Relaxed surfaces of ULiCo2B8 (Pmc21)

Miller indices refer to the conventional cell with roughly a = 3.3 Å, b = 5.8 Å, c = 11.2 Å. A slab's termination, or an adsorbate's site, needn't be the most stable one. Unless it was free, the lattice is the bulk crystal's, which may come from another functional.

A (121) slab (80 B, 20 Co, 10 Li and 10 U atoms, net moment 24.5 μB), relaxed in r2SCAN with the first 48 atoms held:
120
Lattice="8.7712 0 0 2.4563 11.4798 0 0 0 25.1269" pbc="T T F"
Li 2.841 2.32 10.641
B 4.435 6.176 10.697
Li 6.278 8.056 10.659
Co 10.625 8.754 10.75
B 1.079 0.497 10.784
Co 7.265 3.002 10.817
B 9.368 3.604 10.83
B 5.045 3.435 10.87
B 4.074 9.177 10.862
B 5.437 1.804 11.005
B 8.8 7.616 10.952
B 8.522 9.319 10.962
B 2.228 0.176 12.043
B 5.584 6.005 11.985
B 5.927 4.298 12.05
B 5.004 9.88 12.067
B 1.659 4.123 12.151
Co 3.765 4.787 12.179
B 9.507 10.004 12.225
B 6.634 1.607 12.342
U 8.182 5.457 12.345
B 9.997 7.3 12.267
Co 2.898 10.506 12.288
U 7.252 11.189 12.383
Li 9.156 1.907 12.779
B 1.978 5.763 12.835
Li 3.822 7.643 12.796
B 7.394 0.085 12.922
Co 8.169 8.342 12.887
Co 4.809 2.589 12.954
B 2.589 3.023 13.007
B 6.912 3.191 12.968
B 10.389 8.764 13
B 2.981 1.391 13.142
B 6.344 7.203 13.09
B 6.066 8.906 13.099
B 3.127 5.593 14.122
B 3.471 3.885 14.188
B 2.548 9.467 14.204
B 11 11.243 14.18
B 7.974 3.711 14.288
Co 1.309 4.374 14.317
B 7.541 6.888 14.404
B 7.05 9.591 14.363
Co 9.213 10.093 14.425
B 4.178 1.195 14.48
U 5.726 5.044 14.482
U 4.796 10.776 14.521
B 1.942 5.084 7.788
B 7.171 0.848 7.917
U 4.383 6.24 7.918
B 1.822 6.691 7.874
B 9.896 10.745 7.879
U 0.96 0.497 7.972
B 6.731 5.073 7.993
Co 8.77 5.617 8.087
B 5.682 10.848 8.068
Co 7.887 11.276 8.235
B 2.737 2.434 8.342
B 6.078 8.071 8.351
B 6.91 6.639 8.505
B 3.509 0.93 8.585
Li 5.354 2.664 8.579
B 7.571 3.807 8.583
B 3.029 4.037 8.626
Li 8.772 8.534 8.556
B 2.582 8.004 8.727
Co 4.425 9.148 8.68
B 6.505 9.592 8.729
B 2.261 9.722 8.689
B 7.938 2.187 8.783
Co 1.028 3.428 8.751
B 4.645 0.606 9.936
B 8.333 4.68 9.941
B 8.025 6.419 9.889
B 4.144 4.547 9.965
B 7.431 10.296 9.986
B 3.211 10.423 10.029
Co 6.217 5.224 10.091
B 3.712 7.694 10.102
B 9.105 2.003 10.174
U 1.881 5.864 10.245
Co 5.353 10.923 10.206
U 7.262 0.122 10.287
Li 6.697 1.515 14.761
Li 10.082 7.197 14.758
Co 2.345 2.17 15.041
B 8.286 5.354 14.966
Co 5.688 7.929 14.961
B 4.437 2.786 15.147
B 7.383 11.147 15.068
B 0.552 0.968 15.236
B 8.965 2.656 15.151
B 3.913 6.769 15.235
B 7.882 8.358 15.197
B 3.669 8.56 15.257
B 9.407 5.218 16.316
Co 7.515 3.973 16.371
B 8.819 9.11 16.428
B 8.482 10.816 16.414
B 5.498 3.332 16.476
Co 6.61 9.648 16.516
B 0.816 3.599 16.583
B 5.085 6.426 16.632
B 1.719 0.766 16.651
U 3.159 4.596 16.731
B 4.538 9.254 16.771
U 2.241 10.376 16.832
Li 4.3 1.083 16.869
B 5.793 4.907 16.917
Li 7.656 6.789 16.91
Co 3.165 7.575 16.936
Co 8.506 1.699 16.965
B 1.704 2.334 17.041
B 1.487 6.501 17.021
B 4.904 10.807 16.997
B 6.806 0.673 17.076
B 6.664 2.3 17.08
B 5.426 7.939 17.086
B 10.022 8.085 17.074

A (104) slab (80 B, 20 Co, 10 Li and 10 U atoms, net moment 24.2 μB), relaxed in r2SCAN with the first 48 atoms held:
120
Lattice="5.8176 0 0 0 17.3034 0 0 0 25.0815" pbc="T T F"
U 5.117 8.453 10.618
U 0.701 17.105 10.618
Co 0.682 4.204 10.708
B 3.579 6.331 10.666
Co 5.136 12.855 10.708
B 2.239 14.983 10.666
B 0.846 6.43 10.782
B 4.971 15.082 10.782
B 1.586 2.216 10.912
B 4.231 10.868 10.912
B 5.599 2.255 10.957
B 0.218 10.907 10.957
B 1.365 7.514 12.044
B 3.097 7.464 11.986
B 2.72 16.116 11.986
B 4.453 16.166 12.044
B 2.177 3.242 12.107
B 3.641 11.894 12.107
B 5.18 3.345 12.227
Co 2.255 5.514 12.233
B 0.638 11.997 12.227
Co 3.562 14.165 12.233
Li 3.648 1.255 12.312
Li 2.17 9.907 12.312
Co 0.682 1.713 12.846
B 3.579 3.841 12.804
U 5.117 5.963 12.756
Co 5.136 10.365 12.846
B 2.239 12.492 12.804
U 0.701 14.614 12.756
B 0.846 3.94 12.92
B 4.971 12.592 12.92
B 4.231 8.377 13.05
B 1.586 17.029 13.05
B 0.218 8.417 13.095
B 5.599 17.068 13.095
B 3.097 4.974 14.124
B 2.72 13.625 14.124
B 2.177 0.752 14.245
B 1.365 5.024 14.182
B 3.641 9.404 14.245
B 4.453 13.676 14.182
B 5.18 0.855 14.365
Co 2.255 3.023 14.371
B 0.638 9.507 14.365
Co 3.562 11.675 14.371
Li 2.17 7.417 14.45
Li 3.648 16.068 14.45
B 2.828 3.771 8.036
B 2.156 8.202 8.022
B 2.989 12.422 8.036
B 3.661 16.854 8.022
B 4.435 3.774 8.05
B 1.382 12.426 8.05
Co 3.626 1.952 8.198
Li 3.674 6.192 8.186
B 5.12 8.327 8.18
Co 2.192 10.604 8.198
Li 2.144 14.843 8.186
B 0.697 16.979 8.18
U 0.723 2.39 8.307
U 5.095 11.042 8.307
B 5.043 0.308 8.43
B 0.775 8.959 8.43
B 2.243 0.155 8.492
B 3.575 8.806 8.492
Co 0.688 6.835 8.608
Co 5.129 15.487 8.608
B 1.58 4.758 8.672
B 5.66 4.767 8.741
B 0.157 13.419 8.741
B 4.237 13.41 8.672
B 2.696 1.271 9.847
B 3.122 9.923 9.847
B 4.516 1.305 9.892
B 2.171 5.784 9.915
B 1.302 9.957 9.892
B 3.647 14.436 9.915
B 5.191 5.841 10.07
B 0.627 14.493 10.07
Co 2.238 8.035 10.161
Co 3.579 16.686 10.161
Li 3.678 3.792 10.341
Li 2.14 12.444 10.341
U 5.102 3.458 14.856
Co 5.141 7.876 14.93
U 0.716 12.11 14.856
Co 0.677 16.527 14.93
B 3.59 1.345 14.982
B 2.228 9.997 14.982
B 0.833 1.424 15.107
B 4.231 5.915 15.136
B 4.985 10.076 15.107
B 1.587 14.567 15.136
B 0.246 5.963 15.21
B 5.572 14.615 15.21
Co 2.283 0.417 16.429
B 3.105 2.439 16.37
B 1.36 2.483 16.431
B 3.637 6.935 16.375
Co 3.535 9.069 16.429
B 2.712 11.091 16.37
B 4.457 11.135 16.431
B 2.181 15.587 16.375
Li 2.201 4.891 16.572
B 0.644 7.043 16.565
Li 3.617 13.543 16.572
B 5.174 15.695 16.565
B 2.2 7.62 16.732
B 3.618 16.272 16.732
Co 5.081 5.329 16.902
Co 0.736 13.981 16.902
B 4.977 7.596 17.06
B 0.841 16.248 17.06
U 5.123 0.974 17.182
B 0.121 3.439 17.233
B 4.323 3.417 17.225
U 0.694 9.626 17.182
B 1.495 12.068 17.225
B 5.697 12.091 17.233

A (111) slab (64 B, 16 Co, 8 Li and 8 U atoms, net moment 22.1 μB), relaxed in r2SCAN with the first 36 atoms held:
96
Lattice="6.6796 0 0 1.6128 11.6283 0 0 0 26.4841" pbc="T T F"
B 2.838 1.668 11.23
B 3.836 0.187 11.435
B 1.91 4.304 11.358
B 1.459 5.979 11.521
Co 4.048 8.473 11.716
U 2.844 11.257 11.721
B 3.203 3.24 11.841
B 7.378 9.787 12.043
Co 6.557 4.611 12.197
B 6.958 11.531 12.241
B 2.457 7.184 12.407
Co 1.248 2.472 12.452
B 2.092 8.857 12.619
B 4.597 3.784 12.79
Li 6.631 7.433 12.956
Co 5.418 10.232 12.96
B 6.333 1.125 13.126
B 5.819 2.724 13.232
B 4.029 6.907 13.252
B 5.017 5.411 13.447
Li 3.731 1.446 13.637
B 3.385 9.562 13.55
U 2.452 4.923 13.774
B 4.544 8.363 13.92
B 1.225 0.965 14.001
B 6.977 3.601 14.129
B 3.836 11.112 14.206
B 6.526 5.277 14.291
Co 2.435 7.77 14.487
U 7.91 10.555 14.492
B 1.59 2.537 14.612
B 5.765 9.084 14.814
Co 4.944 3.909 14.968
B 5.345 10.829 15.012
Co 6.315 1.769 15.223
B 7.524 6.481 15.178
U 5.645 6.281 8.121
B 1.543 6.819 8.225
B 7.266 8.161 8.198
B 6.624 10.936 8.264
Li 6.758 2.775 8.462
B 7.662 9.687 8.548
B 5.381 0.892 8.734
B 3.382 4.904 8.69
B 3.092 6.587 8.738
U 2.84 0.335 8.84
B 4.476 2.339 8.811
B 4.76 3.949 9
Co 5.731 9.183 8.968
B 2.261 10.507 9.255
B 0.254 0.606 9.451
Co 1.513 5.318 9.488
B 4.116 7.889 9.55
Co 2.926 3.172 9.733
B 3.724 9.582 9.746
B 6.228 4.514 9.952
B 1.287 1.825 10.32
Li 1.702 8.192 10.306
Co 7.046 10.936 10.294
B 0.776 3.442 10.437
B 5.649 7.603 10.46
B 6.617 6.121 10.657
B 4.992 10.294 10.741
Li 5.397 2.113 11.022
U 4.088 5.642 11.002
B 6.136 9.069 11.157
B 7.16 8.186 15.349
B 2.995 3.085 15.504
Li 4.929 6.696 15.53
Co 3.821 9.53 15.729
B 4.743 0.402 15.847
B 4.275 2.052 15.969
B 2.401 6.195 16.023
Li 2.081 0.707 16.228
B 3.384 4.694 16.221
B 1.771 8.875 16.244
U 0.822 4.206 16.66
B 2.915 7.67 16.692
B 6.302 0.264 16.769
B 5.406 2.9 17.016
B 2.212 10.431 16.954
B 4.931 4.553 17.067
Co 7.353 7.136 17.151
B 6.681 1.82 17.428
U 6.317 9.85 17.395
Co 3.311 3.069 17.582
B 5.851 5.906 17.588
B 4.198 8.45 17.595
Co 4.598 1.056 17.794
B 5.554 7.468 17.829
B 3.746 10.154 17.788
B 1.546 2.16 18.063
Li 3.575 6.086 18.171
Co 2.233 8.763 18.28
B 4.618 11.525 18.321
B 2.906 1.484 18.627

A (102) slab (64 B, 16 Co, 8 Li and 8 U atoms, net moment 20.3 μB), relaxed in r2SCAN with the first 36 atoms held:
96
Lattice="5.8176 0 0 0 13.0436 0 0 0 26.4111" pbc="T T F"
B 4.231 0.547 11.391
B 0.218 0.599 11.421
B 1.586 7.069 11.391
B 5.599 7.121 11.421
Co 3.562 4.096 11.558
Co 2.255 10.618 11.558
U 0.701 4.692 11.905
U 5.117 11.213 11.905
B 3.641 1.909 12.184
B 2.177 8.431 12.184
B 0.638 2.046 12.263
B 5.18 8.567 12.263
B 2.239 2.703 12.646
B 3.579 9.224 12.646
B 4.971 2.834 12.723
B 0.846 9.356 12.723
Li 2.17 0.099 13.029
Li 3.648 6.621 13.029
Co 5.136 0.706 13.382
Co 0.682 7.228 13.382
B 2.72 4.206 13.521
B 3.097 10.728 13.521
B 4.453 4.272 13.56
B 1.365 10.794 13.56
B 1.586 5.417 14.227
B 4.231 11.939 14.227
B 5.599 5.469 14.257
B 0.218 11.991 14.257
Co 3.562 2.444 14.395
Co 2.255 8.966 14.395
U 0.701 3.04 14.741
U 5.117 9.562 14.741
B 3.641 0.257 15.02
B 2.177 6.779 15.02
B 0.638 0.394 15.1
B 5.18 6.916 15.1
Co 5.021 3.94 7.93
Co 0.796 10.462 7.93
B 1.374 1.032 8.261
B 2.985 1.002 8.289
B 2.832 7.524 8.289
B 4.444 7.554 8.261
B 4.214 2.112 8.6
B 0.16 2.192 8.589
B 1.604 8.634 8.6
B 5.658 8.714 8.589
Co 3.674 5.853 8.871
U 0.712 6.288 8.922
Co 2.144 12.375 8.871
U 5.105 12.81 8.922
B 3.616 3.566 9.323
B 2.202 10.088 9.323
B 0.652 3.679 9.449
B 5.165 10.201 9.449
B 2.233 4.351 9.834
B 3.584 10.872 9.834
B 4.974 4.469 9.969
B 0.843 10.991 9.969
Li 2.138 1.884 10.353
Li 3.68 8.406 10.353
Co 5.14 2.339 10.561
Co 0.678 8.861 10.561
B 2.691 5.828 10.696
B 3.127 12.35 10.696
B 4.482 5.912 10.767
B 1.336 12.434 10.767
B 2.223 1.042 15.499
B 3.595 7.564 15.499
B 4.993 1.173 15.587
B 0.825 7.695 15.587
Li 3.624 4.891 15.668
Li 2.193 11.413 15.668
Co 0.683 5.56 16.124
Co 5.134 12.082 16.124
B 2.695 2.521 16.409
B 4.462 2.602 16.422
B 3.123 9.043 16.409
B 1.356 9.123 16.422
B 1.547 3.797 17.082
B 5.579 3.854 17.081
B 4.27 10.319 17.082
B 0.238 10.376 17.081
Co 3.54 0.725 17.192
Co 2.278 7.247 17.192
U 0.689 1.414 17.698
B 2.196 5.247 17.683
U 5.129 7.936 17.698
B 3.621 11.769 17.683
B 3.651 5.938 17.789
B 2.167 12.46 17.789
B 5.205 5.352 17.854
B 0.613 11.874 17.854
B 0.871 6.106 18.139
B 4.946 12.628 18.139
Li 3.621 3.626 18.269
Li 2.196 10.148 18.269

A (110) slab (64 B, 16 Co, 8 Li and 8 U atoms, net moment 19.9 μB), relaxed in r2SCAN:
96
Lattice="6.6796 0 0 0 11.2715 0 0 0 26.6397" pbc="T T F"
Co 3.007 6.514 8.103
B 6.028 3.583 8.172
B 6.58 0.562 8.292
B 6.383 5.13 8.309
Li 2.885 9.563 8.336
B 0.295 2.203 8.377
U 4.413 1.726 8.538
B 1.063 6.008 8.743
Co 4.553 4.695 8.839
B 0.962 10.69 8.814
B 0.621 9.116 8.886
B 1.497 7.692 8.957
B 1.827 2.098 9.134
U 5.617 7.313 9.229
B 2.248 0.384 9.331
B 2.365 5.043 9.353
Co 5.738 10.271 9.395
B 2.866 3.471 9.685
B 3.071 7.814 9.813
B 3.717 10.902 10.04
B 3.491 6.131 10.126
Co 0.348 1.023 10.277
Li 0.407 3.859 10.263
B 4.074 9.22 10.318
B 4.421 3.536 10.571
B 4.985 0.535 10.817
B 4.794 5.252 10.827
Co 1.472 6.637 10.789
Li 1.632 9.659 10.999
B 5.411 2.172 11.126
B 5.637 9.136 11.208
U 2.825 1.696 11.519
Co 2.852 4.63 11.571
B 6.209 6.012 11.558
B 6.118 10.733 11.557
B 6.629 7.742 11.761
B 0.247 2.107 12.031
U 4.068 7.365 12.209
Co 4.045 10.293 12.194
B 0.668 0.362 12.271
B 0.748 5.087 12.261
B 1.255 3.51 12.567
B 1.476 7.82 12.635
B 1.915 6.158 12.903
Co 5.396 1.031 13.027
Li 5.344 3.933 12.955
B 2.078 10.887 13.036
B 2.461 9.207 13.21
B 2.834 3.572 13.43
B 3.218 5.252 13.604
Co 6.579 6.667 13.612
B 3.38 0.522 13.737
Li 6.631 9.569 13.685
B 3.819 2.184 14.005
B 4.04 9.146 14.073
U 1.227 1.729 14.431
Co 1.25 4.658 14.445
B 4.627 5.998 14.369
B 4.548 10.723 14.379
B 5.048 7.743 14.608
B 5.346 2.107 14.878
B 5.766 0.376 15.081
B 5.857 5.097 15.082
U 2.47 7.332 15.12
Co 2.443 10.266 15.069
B 6.338 3.5 15.432
B 6.564 7.808 15.514
Li 3.664 4.023 15.64
B 0.31 6.171 15.823
B 0.501 10.888 15.812
Co 3.823 1.001 15.85
B 0.875 9.172 16.069
B 1.221 3.585 16.321
Co 4.947 6.659 16.362
Li 4.889 9.495 16.376
B 1.804 0.495 16.514
B 1.578 5.266 16.6
B 2.225 2.178 16.827
B 2.429 9.107 16.955
Co 6.237 4.635 17.245
B 3.047 6.02 17.308
B 2.931 10.679 17.287
U 6.358 1.677 17.41
B 3.468 7.734 17.505
B 3.798 2.056 17.683
B 4.674 3.481 17.754
B 4.333 5.054 17.825
Co 0.743 10.33 17.801
B 4.233 0.372 17.897
U 0.882 7.362 18.101
Li 2.41 3.927 18.304
B 5.395 6.197 18.348
B 5.001 7.838 18.263
B 5.592 10.766 18.33
Co 2.288 0.878 18.537
B 5.947 9.219 18.467

A (112) slab (80 B, 20 Co, 10 Li and 10 U atoms, net moment 26.8 μB), relaxed in r2SCAN with the first 46 atoms held:
120
Lattice="6.6796 0 0 3.2255 12.6385 0 0 0 28.0522" pbc="T T F"
B 3.072 5.33 11.738
Co 2.86 1.704 11.877
B 6.61 9.674 11.954
Co 1.49 3.847 12.097
B 7.769 8.423 12.052
B 1.266 0.241 12.24
B 6.21 2.909 12.495
Co 5.66 7.72 12.475
B 0.752 1.778 12.694
Li 5.344 0.443 12.809
B 4.07 6.311 12.867
B 7.062 11.042 12.934
B 2.311 8.93 13.082
U 4.456 10.435 13.09
B 6.063 12.533 13.058
B 3.705 7.896 13.44
B 6.63 4.353 13.493
Li 8.244 6.434 13.457
B 5.642 5.856 13.63
U 4.064 3.805 13.705
B 8.571 10.589 13.658
B 1.91 2.438 13.761
B 3.203 1.294 13.999
Co 7.031 9.164 14.074
B 1.459 4.037 14.287
Co 1.248 0.411 14.427
B 4.998 8.381 14.503
Co 6.557 2.554 14.647
B 6.156 7.13 14.602
B 9.559 11.587 14.789
B 4.597 1.616 15.044
Co 4.048 6.427 15.024
B 5.819 0.485 15.243
B 2.457 5.017 15.416
Li 6.957 11.788 15.358
B 5.449 9.749 15.483
B 7.378 7.637 15.632
U 2.844 9.142 15.64
B 4.451 11.24 15.607
B 5.017 3.06 16.042
Li 6.631 5.141 16.006
B 2.092 6.603 15.989
B 4.029 4.563 16.179
B 6.958 9.296 16.207
B 0.298 1.145 16.311
U 2.452 2.512 16.254
U 4.517 0.373 7.896
Li 1.708 2.853 8.037
B 0.34 0.95 8.074
B 5.46 11.507 8.124
B 6.117 2.375 8.239
B 8.071 9.543 8.151
B 6.783 10.523 8.332
B 1.907 0.491 8.442
U 7.305 6.439 8.467
B 2.36 8.333 8.565
Li 4.754 9.104 8.605
B 5.026 4.916 8.724
B 3.219 6.943 8.706
B 6.408 3.911 8.81
Co 3.599 11.807 9.027
B 4.754 6.543 9.145
Co 4.55 2.994 9.361
B 2.698 9.734 9.432
B 8.192 10.946 9.366
B 2.932 1.552 9.608
Co 3.157 5.185 9.601
B 1.185 4.251 9.864
Co 7.24 9.013 9.977
B 2.405 3.095 10.107
B 5.728 7.588 10.276
Li 6.966 1.731 10.404
B 8.653 12.322 10.369
B 4.453 1.177 10.492
B 3.898 10.235 10.531
U 6.066 11.761 10.554
B 1.568 5.662 10.906
B 5.308 9.186 10.901
Li 3.179 7.768 11.002
B 7.276 7.147 11.054
B 3.481 11.88 11.123
B 3.526 3.725 11.222
U 5.71 5.104 11.154
B 4.815 2.58 11.463
Co 8.637 10.45 11.536
B 1.597 0.021 16.543
Co 5.427 7.86 16.604
B 6.539 2.743 16.853
B 3.389 7.086 17.019
Co 9.545 11.752 16.963
Co 4.95 1.246 17.136
B 4.578 5.845 17.159
B 7.977 10.296 17.283
B 3.003 0.344 17.519
Co 2.429 5.12 17.502
Li 5.29 10.475 17.715
B 7.511 11.873 17.788
B 7.541 3.741 17.964
B 3.823 8.446 18.016
B 2.861 9.93 18.141
B 5.829 6.388 18.189
U 7.906 7.855 18.32
Li 4.986 3.818 18.415
B 7.226 5.409 18.541
B 3.386 1.775 18.566
B 2.507 3.276 18.697
B 5.344 7.981 18.769
U 0.786 1.205 18.942
Co 3.822 6.495 19.037
B 8.65 12.382 19.073
B 4.789 1.237 19.233
B 3.225 11.29 19.154
Co 7.815 10.411 19.309
B 3.055 4.664 19.486
B 1.928 5.872 19.466
Co 6.468 12.514 19.532
B 6.175 9.222 19.6
B 4.754 11.471 19.804
Co 1.153 4.091 19.981
B 6.134 10.717 20.179
